Relaxed crystal structures

Ga2AsSe (P4/mmm), relaxed in PBEsol:
{"group": "P4/mmm", "cell": {"a": 3.791, "c": 5.331}, "sites": [["Ga", "1a", 0, 0, 0], ["Ga", "1d", 0.5, 0.5, 0.5], ["As", "1b", 0, 0, 0.5], ["Se", "1c", 0.5, 0.5, 0]]}

Al2AsSe (P4/mmm), relaxed in r2SCAN:
{"group": "P4/mmm", "cell": {"a": 3.781, "c": 5.3}, "sites": [["Al", "1a", 0, 0, 0], ["Al", "1d", 0.5, 0.5, 0.5], ["As", "1b", 0, 0, 0.5], ["Se", "1c", 0.5, 0.5, 0]]}

Tl2AsSe (P4/mmm), relaxed in r2SCAN:
{"group": "P4/mmm", "cell": {"a": 4.19, "c": 5.882}, "sites": [["Tl", "1a", 0, 0, 0], ["Tl", "1d", 0.5, 0.5, 0.5], ["As", "1b", 0, 0, 0.5], ["Se", "1c", 0.5, 0.5, 0]]}
